Relaxed structures: RuAl(110) on NbC(001) (rock salt structure)

The metal film is strained to fit the substrate, and the learned potential PET-MAD placed it. DFT then relaxed the substrate's upper half and the film's two nearest planes, with the rest of the film rigid.

The substrate's slab alone (24 C and 24 Nb atoms), relaxed in r2SCAN+rVV10:
48
Lattice="3.1645 6.3291 0 -6.3291 6.3291 0 0 0 26.5022" pbc="T T F"
C -0.001 3.163 5.5
C -3.165 6.328 5.5
C -0.001 6.328 5.5
C 3.164 6.328 5.5
C -3.165 9.492 5.5
C -0.001 9.492 5.5
Nb -1.583 1.582 5.676
Nb -4.747 4.746 5.676
Nb -1.583 4.746 5.676
Nb 1.582 4.746 5.676
Nb -4.747 7.911 5.676
Nb -1.583 7.911 5.676
Nb 0 0 7.774
C -1.582 1.582 7.774
Nb -3.165 3.164 7.774
Nb 0 3.164 7.774
C -4.747 4.747 7.774
C -1.582 4.747 7.774
C 1.582 4.747 7.774
Nb -3.165 6.329 7.774
Nb 0 6.329 7.774
C -4.747 7.911 7.774
C -1.582 7.911 7.774
Nb -3.165 9.494 7.774
Nb -1.583 4.745 9.935
Nb 1.581 4.745 9.935
Nb -4.748 7.91 9.935
Nb -1.583 7.91 9.935
Nb 1.581 7.91 9.935
Nb -1.583 11.075 9.935
C -0.001 3.163 10.056
C -3.166 6.328 10.056
C -0.001 6.328 10.056
C 3.164 6.328 10.056
C -3.166 9.492 10.056
C -0.001 9.492 10.056
Nb -0.001 3.163 12.104
Nb -3.166 6.328 12.104
Nb -0.001 6.328 12.104
Nb 3.163 6.328 12.104
Nb -3.166 9.492 12.104
Nb -0.001 9.492 12.104
C -1.583 4.745 12.274
C 1.581 4.745 12.274
C -4.748 7.91 12.274
C -1.583 7.91 12.274
C 1.581 7.91 12.274
C -1.583 11.075 12.274

The strained film alone (20 Al and 20 Ru atoms), relaxed in r2SCAN+rVV10:
40
Lattice="3.1645 6.3291 0 -6.3291 6.3291 0 0 0 26.5022" pbc="T T F"
Al -0.365 2.127 14.514
Ru -2.58 3.393 14.548
Ru -0.048 4.658 14.548
Al -2.263 5.924 14.514
Ru 2.483 5.924 14.548
Ru -4.479 7.19 14.548
Al 0.268 7.19 14.514
Ru -1.947 8.456 14.548
Al -4.162 9.722 14.514
Al -1.631 10.988 14.514
Ru 0.901 2.759 16.667
Al -1.314 4.025 16.681
Ru -3.529 5.291 16.667
Al 1.217 5.291 16.681
Al -5.745 6.557 16.681
Ru -0.998 6.557 16.667
Al -3.213 7.823 16.681
Ru 1.534 7.823 16.667
Al -0.681 9.088 16.681
Ru -2.897 10.354 16.667
Al -0.365 2.127 18.793
Ru -2.58 3.392 18.794
Ru -0.049 4.658 18.794
Al -2.264 5.924 18.793
Ru 2.483 5.924 18.794
Ru -4.479 7.19 18.794
Al 0.268 7.19 18.793
Ru -1.947 8.456 18.794
Al -4.163 9.721 18.793
Al -1.631 10.987 18.793
Ru 0.901 2.759 20.899
Al -1.314 4.025 20.898
Ru -3.53 5.291 20.899
Al 1.217 5.291 20.898
Al -5.745 6.557 20.898
Ru -0.998 6.557 20.899
Al -3.213 7.823 20.898
Ru 1.534 7.823 20.899
Al -0.682 9.089 20.898
Ru -2.897 10.354 20.899
